Relaxed surfaces of ScSn2Sr2 (Cmmm)

Miller indices refer to the conventional cell with roughly a = 4.7 Å, b = 29.1 Å, c = 4.8 Å. A slab's termination, or an adsorbate's site, needn't be the most stable one. Unless it was free, the lattice is the bulk crystal's, which may come from another functional.

A (010) slab with Sn2Sr2 beyond the crystal's formula (Sc2Sn6Sr6), relaxed in PBE:
14
Lattice="4.6474 0 0 0 4.8479 0 0 0 33.4275" pbc="T T F"
Sr 0 0 7.804
Sn 2.324 2.424 8.383
Sn 0 2.424 10.307
Sr 2.324 0 11.102
Sr 0 2.424 13.833
Sn 2.324 0 14.701
Sc 0 0 16.714
Sc 2.324 2.424 16.714
Sn 2.324 0 18.726
Sr 0 2.424 19.595
Sr 2.324 0 22.325
Sn 0 2.424 23.121
Sn 2.324 2.424 25.045
Sr 0 0 25.623

A (010) slab with Sc beyond the crystal's formula (Sc4Sn6Sr6), relaxed in PBE:
16
Lattice="4.6474 0 0 0 4.8479 0 0 0 35.8063" pbc="T T F"
Sr 2.324 2.424 7.692
Sn 0 0 8.55
Sc 0 2.424 10.544
Sc 2.324 0 10.558
Sn 0 0 12.589
Sr 2.324 2.424 13.444
Sr 0 0 16.188
Sn 2.324 2.424 16.972
Sn 0 2.424 18.835
Sr 2.324 0 19.618
Sr 0 2.424 22.362
Sn 2.324 0 23.217
Sc 0 0 25.248
Sc 2.324 2.424 25.262
Sn 2.324 0 27.257
Sr 0 2.424 28.114

A (010) slab with Sn2Sr4 beyond the crystal's formula (Sc4Sn10Sr12), relaxed in PBE:
26
Lattice="4.6474 0 0 0 9.6959 0 0 0 33.4275" pbc="T T F"
Sr 0 4.905 7.911
Sr 0 9.639 7.911
Sn 2.324 2.424 8.389
Sn 0 7.272 10.184
Sn 0 2.424 10.347
Sr 2.324 4.93 11.12
Sr 2.324 9.614 11.12
Sr 0 2.424 13.824
Sr 0 7.272 13.77
Sn 2.324 0.009 14.708
Sn 2.324 4.839 14.708
Sc 0 0 16.714
Sc 2.324 2.424 16.736
Sc 0 4.848 16.714
Sc 2.324 7.272 16.692
Sn 2.324 4.857 18.72
Sn 2.324 9.687 18.72
Sr 0 7.272 19.604
Sr 0 2.424 19.658
Sr 2.324 0.082 22.307
Sr 2.324 4.766 22.307
Sn 0 7.272 23.08
Sn 0 2.424 23.243
Sn 2.324 7.272 25.039
Sr 0 0.057 25.516
Sr 0 4.791 25.516
